Relaxed structures from a DFT study of NH adsorbed on fluorinated α-Al2O3(0001), with 15.3 bridging F per nm²

They can include metastable forms and reference structures, such as a clean host or a free molecule. Learned potentials proposed many of the starting structures, and made any amorphous part.

A slab (Al42F42HNO42, net moment 2 μB), relaxed in r2SCAN+rVV10 with the first 28 atoms held:
128
Lattice="12.5758 0 0 -6.2879 10.891 0 0 0 23" pbc="T T F"
F 10.91 0.639 5
F 1.387 1.123 5.001
F 3.873 1.349 5.001
F 6.419 2.195 5.001
F 9.472 2.679 5
F -0.618 2.905 5
F 1.928 3.751 5
F 4.981 4.235 5
F 7.466 4.461 5
F -2.563 5.307 5
F 0.489 5.791 5
F 2.975 6.017 5
F 5.521 6.863 5
F -4.002 7.347 5
F -1.516 7.573 5
F 1.03 8.419 5.001
F 4.082 8.903 5
F 6.568 9.129 5
F -3.462 9.975 5
F -0.409 10.459 5
F 2.077 10.684 5
Al 5.391 1.038 5.824
Al 0.899 2.593 5.824
Al 8.984 4.149 5.824
Al 4.492 5.705 5.824
Al 0.001 7.261 5.824
Al -4.49 8.817 5.824
Al 3.594 10.373 5.824
Al 2.696 0.519 6.153
Al 10.78 2.075 6.152
Al 6.289 3.631 6.152
Al 1.797 5.186 6.152
Al -2.694 6.742 6.152
Al 5.39 8.299 6.152
Al 0.899 9.854 6.153
O 4.28 0.076 7.066
O 6.778 0.557 7.066
O 9.605 0.924 7.066
O -0.211 1.632 7.066
O 2.287 2.112 7.066
O 5.114 2.48 7.066
O 7.873 3.188 7.066
O 10.371 3.668 7.066
O 0.622 4.036 7.066
O 3.382 4.744 7.066
O 5.88 5.224 7.066
O 8.706 5.591 7.066
O -1.11 6.3 7.066
O 1.389 6.78 7.066
O 4.215 7.147 7.066
O 6.975 7.856 7.065
O -3.102 8.336 7.065
O -0.276 8.703 7.066
O 2.483 9.412 7.066
O 4.982 9.891 7.066
O -4.767 10.259 7.066
Al 0.001 0 7.881
Al 8.086 1.556 7.882
Al 3.594 3.112 7.879
Al -0.898 4.668 7.881
Al 7.187 6.224 7.88
Al 2.696 7.78 7.882
Al -1.795 9.335 7.882
Al 5.391 1.037 8.426
Al 0.899 2.593 8.426
Al 8.984 4.149 8.426
Al 4.492 5.705 8.425
Al 0.001 7.261 8.425
Al -4.49 8.817 8.425
Al 3.594 10.373 8.426
O 8.361 0.114 9.242
O 11.189 0.482 9.242
O 1.113 0.961 9.242
O 3.87 1.668 9.242
O 6.697 2.039 9.242
O 9.197 2.518 9.242
O -0.621 3.224 9.241
O 2.206 3.595 9.243
O 4.706 4.073 9.242
O 7.463 4.78 9.242
O -2.286 5.15 9.241
O 0.214 5.629 9.241
O 2.972 6.335 9.242
O 5.8 6.706 9.24
O 8.299 7.184 9.241
O -1.519 7.892 9.241
O 1.308 8.262 9.242
O 3.807 8.74 9.241
O 6.566 9.448 9.24
O -3.183 9.818 9.241
O -0.684 10.296 9.242
Al 2.695 0.517 10.163
Al 10.78 2.075 10.164
Al 6.289 3.631 10.162
Al 1.796 5.187 10.16
Al -2.693 6.742 10.163
Al 5.392 8.299 10.159
Al 0.9 9.854 10.165
Al 0 0 10.477
Al 8.085 1.556 10.477
Al 3.594 3.109 10.473
Al -0.897 4.668 10.477
Al 7.189 6.224 10.474
Al 2.695 7.781 10.48
Al -1.795 9.335 10.477
F 7.056 0.402 11.31
F 9.6 1.243 11.31
F -0.485 1.469 11.31
F 2.565 1.957 11.31
F 5.107 2.803 11.313
F 7.598 3.026 11.31
F -1.926 3.513 11.31
F 0.619 4.353 11.308
F 3.112 4.579 11.315
F 6.156 5.072 11.312
F 8.701 5.91 11.31
F -1.383 6.136 11.31
F 1.666 6.621 11.307
F 4.215 7.458 11.303
F 6.701 7.691 11.309
F -2.825 8.18 11.309
F -0.281 9.022 11.31
F 2.212 9.25 11.309
F 5.259 9.733 11.308
F -4.772 10.577 11.31
F -2.281 10.805 11.309
H 3.828 5.825 13.489
N 3.293 6.592 13.945

A slab (Al42F42HNO42, net moment 2 μB), relaxed in r2SCAN+rVV10 with the first 28 atoms held:
128
Lattice="12.5758 0 0 -6.2879 10.891 0 0 0 23" pbc="T T F"
F 10.91 0.639 5
F 1.387 1.123 5.001
F 3.873 1.349 5.001
F 6.419 2.195 5.001
F 9.472 2.679 5
F -0.618 2.905 5
F 1.928 3.751 5
F 4.981 4.235 5
F 7.466 4.461 5
F -2.563 5.307 5
F 0.489 5.791 5
F 2.975 6.017 5
F 5.521 6.863 5
F -4.002 7.347 5
F -1.516 7.573 5
F 1.03 8.419 5.001
F 4.082 8.903 5
F 6.568 9.129 5
F -3.462 9.975 5
F -0.409 10.459 5
F 2.077 10.684 5
Al 5.391 1.038 5.824
Al 0.899 2.593 5.824
Al 8.984 4.149 5.824
Al 4.492 5.705 5.824
Al 0.001 7.261 5.824
Al -4.49 8.817 5.824
Al 3.594 10.373 5.824
Al 2.696 0.519 6.153
Al 10.78 2.075 6.152
Al 6.289 3.631 6.152
Al 1.797 5.186 6.152
Al -2.694 6.742 6.152
Al 5.391 8.298 6.152
Al 0.899 9.854 6.152
O 4.28 0.076 7.066
O 6.778 0.556 7.066
O 9.605 0.924 7.066
O -0.212 1.632 7.066
O 2.287 2.112 7.065
O 5.113 2.48 7.066
O 7.873 3.188 7.065
O 10.371 3.668 7.066
O 0.622 4.036 7.066
O 3.382 4.744 7.065
O 5.88 5.224 7.066
O 8.707 5.592 7.065
O -1.109 6.3 7.066
O 1.389 6.779 7.066
O 4.215 7.148 7.066
O 6.975 7.856 7.065
O -3.103 8.336 7.065
O -0.276 8.704 7.066
O 2.483 9.412 7.066
O 4.981 9.891 7.066
O -4.768 10.259 7.066
Al 0.001 0 7.881
Al 8.085 1.556 7.881
Al 3.594 3.112 7.879
Al -0.898 4.667 7.885
Al 7.188 6.224 7.881
Al 2.696 7.78 7.879
Al -1.796 9.335 7.88
Al 5.391 1.037 8.425
Al 0.898 2.594 8.425
Al 8.984 4.149 8.426
Al 4.494 5.705 8.425
Al 0 7.26 8.425
Al -4.491 8.817 8.425
Al 3.594 10.373 8.426
O 8.361 0.112 9.242
O 11.189 0.483 9.241
O 1.113 0.962 9.241
O 3.87 1.669 9.241
O 6.697 2.038 9.242
O 9.196 2.516 9.24
O -0.621 3.225 9.242
O 2.208 3.594 9.239
O 4.706 4.073 9.241
O 7.464 4.78 9.241
O -2.285 5.15 9.242
O 0.214 5.629 9.242
O 2.973 6.336 9.241
O 5.799 6.706 9.242
O 8.299 7.185 9.241
O -1.52 7.894 9.24
O 1.307 8.261 9.242
O 3.807 8.74 9.242
O 6.565 9.448 9.242
O -3.184 9.819 9.241
O -0.684 10.297 9.242
Al 2.695 0.519 10.162
Al 10.78 2.075 10.163
Al 6.29 3.631 10.162
Al 1.798 5.186 10.155
Al -2.694 6.743 10.162
Al 5.391 8.298 10.162
Al 0.898 9.854 10.162
Al 0 0.001 10.476
Al 8.086 1.556 10.476
Al 3.595 3.112 10.473
Al -0.901 4.668 10.486
Al 7.188 6.224 10.476
Al 2.695 7.779 10.474
Al -1.797 9.336 10.475
F 7.056 0.401 11.311
F 9.6 1.239 11.309
F -0.485 1.469 11.31
F 2.565 1.959 11.31
F 5.108 2.799 11.311
F 7.599 3.024 11.31
F -1.933 3.51 11.306
F 0.625 4.348 11.303
F 3.108 4.58 11.31
F 6.159 5.069 11.31
F 8.703 5.911 11.309
F -1.379 6.146 11.304
F 1.669 6.621 11.313
F 4.209 7.466 11.311
F 6.701 7.692 11.31
F -2.827 8.183 11.308
F -0.282 9.022 11.311
F 2.209 9.246 11.312
F 5.26 9.736 11.31
F -4.773 10.579 11.311
F -2.282 10.805 11.31
N -0.402 4.774 13.917
H 0.598 4.952 14.14

A slab (Al42F42HNO42, net moment 2 μB), relaxed in r2SCAN+rVV10 with the first 28 atoms held:
128
Lattice="12.5758 0 0 -6.2879 10.891 0 0 0 23" pbc="T T F"
F 10.91 0.639 5
F 1.387 1.123 5.001
F 3.873 1.349 5.001
F 6.419 2.195 5.001
F 9.472 2.679 5
F -0.618 2.905 5
F 1.928 3.751 5
F 4.981 4.235 5
F 7.466 4.461 5
F -2.563 5.307 5
F 0.489 5.791 5
F 2.975 6.017 5
F 5.521 6.863 5
F -4.002 7.347 5
F -1.516 7.573 5
F 1.03 8.419 5.001
F 4.082 8.903 5
F 6.568 9.129 5
F -3.462 9.975 5
F -0.409 10.459 5
F 2.077 10.684 5
Al 5.391 1.038 5.824
Al 0.899 2.593 5.824
Al 8.984 4.149 5.824
Al 4.492 5.705 5.824
Al 0.001 7.261 5.824
Al -4.49 8.817 5.824
Al 3.594 10.373 5.824
Al 2.696 0.519 6.153
Al 10.78 2.074 6.152
Al 6.289 3.631 6.153
Al 1.798 5.186 6.152
Al -2.694 6.742 6.152
Al 5.391 8.298 6.152
Al 0.899 9.854 6.153
O 4.28 0.076 7.066
O 6.778 0.556 7.066
O 9.605 0.924 7.066
O -0.212 1.632 7.066
O 2.287 2.112 7.066
O 5.113 2.48 7.066
O 7.873 3.188 7.066
O 10.371 3.668 7.065
O 0.622 4.036 7.065
O 3.381 4.744 7.066
O 5.88 5.224 7.066
O 8.707 5.592 7.066
O -1.11 6.3 7.066
O 1.388 6.779 7.066
O 4.215 7.148 7.065
O 6.975 7.856 7.066
O -3.103 8.335 7.065
O -0.276 8.703 7.066
O 2.483 9.412 7.066
O 4.982 9.892 7.066
O -4.768 10.259 7.066
Al 0.001 0 7.88
Al 8.085 1.556 7.881
Al 3.594 3.112 7.883
Al -0.898 4.668 7.879
Al 7.187 6.223 7.881
Al 2.696 7.78 7.88
Al -1.796 9.336 7.881
Al 5.391 1.038 8.426
Al 0.9 2.593 8.425
Al 8.983 4.149 8.425
Al 4.493 5.705 8.425
Al 0.001 7.262 8.425
Al -4.491 8.816 8.425
Al 3.594 10.373 8.426
O 8.362 0.113 9.242
O 11.189 0.483 9.242
O 1.112 0.96 9.24
O 3.87 1.669 9.242
O 6.698 2.039 9.241
O 9.198 2.518 9.242
O -0.62 3.224 9.242
O 2.205 3.594 9.241
O 4.705 4.073 9.242
O 7.463 4.78 9.241
O -2.285 5.15 9.241
O 0.214 5.628 9.242
O 2.972 6.338 9.24
O 5.799 6.706 9.241
O 8.299 7.185 9.241
O -1.519 7.892 9.242
O 1.307 8.262 9.242
O 3.807 8.741 9.242
O 6.565 9.447 9.241
O -3.184 9.817 9.241
O -0.684 10.297 9.242
Al 2.695 0.518 10.16
Al 10.78 2.075 10.162
Al 6.289 3.63 10.165
Al 1.799 5.188 10.157
Al -2.695 6.743 10.163
Al 5.39 8.297 10.163
Al 0.899 9.854 10.163
Al 8.085 1.556 10.477
Al 3.596 3.112 10.482
Al -0.899 4.669 10.473
Al 7.187 6.223 10.477
Al 2.695 7.78 10.476
Al -1.796 9.336 10.477
Al -6.287 10.89 10.475
F 7.057 0.401 11.31
F 9.601 1.244 11.311
F -0.482 1.469 11.312
F 2.555 1.957 11.303
F 5.111 2.796 11.309
F 7.602 3.026 11.31
F -1.922 3.513 11.312
F 0.616 4.354 11.315
F 3.106 4.586 11.305
F 6.158 5.069 11.31
F 8.702 5.91 11.31
F -1.383 6.135 11.311
F 1.665 6.624 11.308
F 4.21 7.466 11.31
F 6.701 7.693 11.31
F -2.824 8.181 11.31
F -0.281 9.022 11.311
F 2.21 9.248 11.311
F 5.26 9.737 11.31
F -4.773 10.577 11.31
F -2.284 10.806 11.309
H 1.544 3.298 13.648
N 2.548 3.247 13.915

A slab (Al42F42HNO42, net moment 2 μB), relaxed in r2SCAN+rVV10 with the first 28 atoms held:
128
Lattice="12.5758 0 0 -6.2879 10.891 0 0 0 23" pbc="T T F"
F 10.91 0.639 5
F 1.387 1.123 5.001
F 3.873 1.349 5.001
F 6.419 2.195 5.001
F 9.472 2.679 5
F -0.618 2.905 5
F 1.928 3.751 5
F 4.981 4.235 5
F 7.466 4.461 5
F -2.563 5.307 5
F 0.489 5.791 5
F 2.975 6.017 5
F 5.521 6.863 5
F -4.002 7.347 5
F -1.516 7.573 5
F 1.03 8.419 5.001
F 4.082 8.903 5
F 6.568 9.129 5
F -3.462 9.975 5
F -0.409 10.459 5
F 2.077 10.684 5
Al 5.391 1.038 5.824
Al 0.899 2.593 5.824
Al 8.984 4.149 5.824
Al 4.492 5.705 5.824
Al 0.001 7.261 5.824
Al -4.49 8.817 5.824
Al 3.594 10.373 5.824
Al 2.696 0.518 6.153
Al 10.78 2.074 6.152
Al 6.289 3.631 6.152
Al 1.797 5.186 6.152
Al -2.694 6.743 6.152
Al 5.391 8.299 6.152
Al 0.899 9.854 6.153
O 4.28 0.076 7.066
O 6.778 0.556 7.066
O 9.605 0.924 7.066
O -0.212 1.632 7.066
O 2.287 2.112 7.066
O 5.114 2.48 7.066
O 7.873 3.188 7.066
O 10.371 3.668 7.065
O 0.622 4.036 7.065
O 3.381 4.744 7.065
O 5.88 5.224 7.066
O 8.706 5.592 7.066
O -1.11 6.3 7.066
O 1.389 6.779 7.066
O 4.215 7.147 7.066
O 6.975 7.856 7.065
O -3.102 8.335 7.065
O -0.276 8.703 7.066
O 2.483 9.412 7.066
O 4.982 9.892 7.066
O -4.768 10.259 7.066
Al 0.001 0 7.883
Al 8.085 1.556 7.881
Al 3.594 3.112 7.879
Al -0.898 4.667 7.879
Al 7.187 6.224 7.881
Al 2.696 7.78 7.881
Al -1.796 9.335 7.882
Al 5.391 1.037 8.426
Al 0.899 2.593 8.425
Al 8.983 4.15 8.425
Al 4.493 5.706 8.425
Al 0.001 7.261 8.426
Al -4.491 8.817 8.426
Al 3.594 10.372 8.426
O 8.362 0.113 9.242
O 11.189 0.482 9.242
O 1.113 0.962 9.242
O 3.87 1.669 9.241
O 6.697 2.039 9.242
O 9.197 2.518 9.241
O -0.621 3.225 9.241
O 2.205 3.595 9.242
O 4.706 4.074 9.242
O 7.463 4.781 9.241
O -2.286 5.151 9.241
O 0.215 5.628 9.243
O 2.972 6.335 9.242
O 5.799 6.706 9.241
O 8.299 7.185 9.241
O -1.519 7.892 9.242
O 1.308 8.261 9.242
O 3.807 8.74 9.242
O 6.565 9.448 9.242
O -3.183 9.817 9.241
O -0.683 10.296 9.242
Al 2.695 0.517 10.163
Al 10.779 2.075 10.159
Al 6.29 3.631 10.163
Al 1.799 5.187 10.16
Al -2.695 6.744 10.163
Al 5.391 8.299 10.164
Al 0.899 9.854 10.164
Al 0.002 -0.001 10.481
Al 8.085 1.556 10.477
Al 3.597 3.112 10.473
Al -0.9 4.669 10.472
Al 7.187 6.224 10.477
Al 2.696 7.779 10.477
Al -1.796 9.336 10.478
F 7.057 0.401 11.31
F 9.601 1.244 11.309
F -0.484 1.474 11.305
F 2.564 1.961 11.309
F 5.109 2.799 11.31
F 7.6 3.025 11.31
F -1.924 3.513 11.311
F 0.614 4.351 11.315
F 3.104 4.576 11.313
F 6.158 5.069 11.31
F 8.702 5.91 11.309
F -1.383 6.136 11.31
F 1.667 6.622 11.31
F 4.21 7.464 11.31
F 6.701 7.693 11.31
F -2.824 8.181 11.31
F -0.281 9.021 11.31
F 2.21 9.247 11.311
F 5.258 9.737 11.31
F -4.769 10.577 11.307
F -2.28 10.807 11.308
H 0.917 2.673 13.388
N 0.939 1.744 13.854

A slab (Al42F42HNO42, net moment 2 μB), relaxed in r2SCAN+rVV10 with the first 28 atoms held:
128
Lattice="12.5758 0 0 -6.2879 10.891 0 0 0 23" pbc="T T F"
F 10.91 0.639 5
F 1.387 1.123 5.001
F 3.873 1.349 5.001
F 6.419 2.195 5.001
F 9.472 2.679 5
F -0.618 2.905 5
F 1.928 3.751 5
F 4.981 4.235 5
F 7.466 4.461 5
F -2.563 5.307 5
F 0.489 5.791 5
F 2.975 6.017 5
F 5.521 6.863 5
F -4.002 7.347 5
F -1.516 7.573 5
F 1.03 8.419 5.001
F 4.082 8.903 5
F 6.568 9.129 5
F -3.462 9.975 5
F -0.409 10.459 5
F 2.077 10.684 5
Al 5.391 1.038 5.824
Al 0.899 2.593 5.824
Al 8.984 4.149 5.824
Al 4.492 5.705 5.824
Al 0.001 7.261 5.824
Al -4.49 8.817 5.824
Al 3.594 10.373 5.824
Al 2.696 0.519 6.153
Al 10.78 2.074 6.152
Al 6.289 3.631 6.152
Al 1.797 5.186 6.152
Al -2.694 6.742 6.152
Al 5.39 8.299 6.152
Al 0.899 9.854 6.153
O 4.28 0.076 7.066
O 6.778 0.556 7.066
O 9.605 0.924 7.066
O -0.212 1.632 7.066
O 2.287 2.112 7.066
O 5.114 2.48 7.066
O 7.873 3.188 7.066
O 10.371 3.668 7.066
O 0.622 4.036 7.066
O 3.382 4.744 7.066
O 5.88 5.224 7.066
O 8.707 5.592 7.065
O -1.11 6.3 7.066
O 1.388 6.78 7.066
O 4.215 7.147 7.066
O 6.975 7.856 7.065
O -3.103 8.335 7.065
O -0.277 8.703 7.066
O 2.483 9.412 7.066
O 4.982 9.892 7.066
O -4.767 10.259 7.066
Al 0.001 0 7.883
Al 8.086 1.556 7.881
Al 3.594 3.112 7.881
Al -0.897 4.668 7.881
Al 7.187 6.224 7.879
Al 2.696 7.78 7.881
Al -1.796 9.336 7.879
Al 5.391 1.038 8.425
Al 0.899 2.593 8.426
Al 8.984 4.148 8.425
Al 4.492 5.705 8.426
Al 0.001 7.261 8.426
Al -4.491 8.817 8.425
Al 3.594 10.373 8.426
O 8.362 0.113 9.241
O 11.189 0.482 9.242
O 1.112 0.961 9.242
O 3.871 1.668 9.241
O 6.698 2.038 9.242
O 9.197 2.517 9.241
O -0.622 3.225 9.241
O 2.206 3.594 9.242
O 4.706 4.073 9.242
O 7.464 4.78 9.242
O -2.287 5.15 9.242
O 0.213 5.629 9.242
O 2.972 6.336 9.241
O 5.8 6.706 9.241
O 8.3 7.185 9.241
O -1.52 7.892 9.243
O 1.307 8.262 9.242
O 3.807 8.74 9.241
O 6.566 9.447 9.242
O -3.183 9.817 9.241
O -0.683 10.296 9.241
Al 2.696 0.52 10.159
Al 10.781 2.074 10.164
Al 6.288 3.629 10.163
Al 1.797 5.186 10.163
Al -2.694 6.741 10.16
Al 5.389 8.299 10.163
Al 0.901 9.854 10.163
Al -0.001 0 10.481
Al 8.086 1.556 10.477
Al 3.594 3.112 10.477
Al -0.898 4.668 10.477
Al 7.186 6.221 10.473
Al 2.696 7.779 10.477
Al -1.793 9.337 10.472
F 7.056 0.401 11.31
F 9.601 1.242 11.31
F -0.484 1.47 11.309
F 2.565 1.955 11.309
F 5.109 2.798 11.31
F 7.6 3.025 11.31
F -1.927 3.514 11.31
F 0.617 4.355 11.31
F 3.108 4.58 11.31
F 6.158 5.069 11.31
F 8.7 5.916 11.313
F -1.386 6.138 11.31
F 1.666 6.625 11.31
F 4.212 7.463 11.308
F 6.705 7.691 11.309
F -2.826 8.185 11.315
F -0.282 9.022 11.31
F 2.21 9.248 11.31
F 5.257 9.734 11.307
F -4.768 10.573 11.305
F -2.282 10.802 11.311
H -4.437 8.758 13.404
N -5.253 9.216 13.858
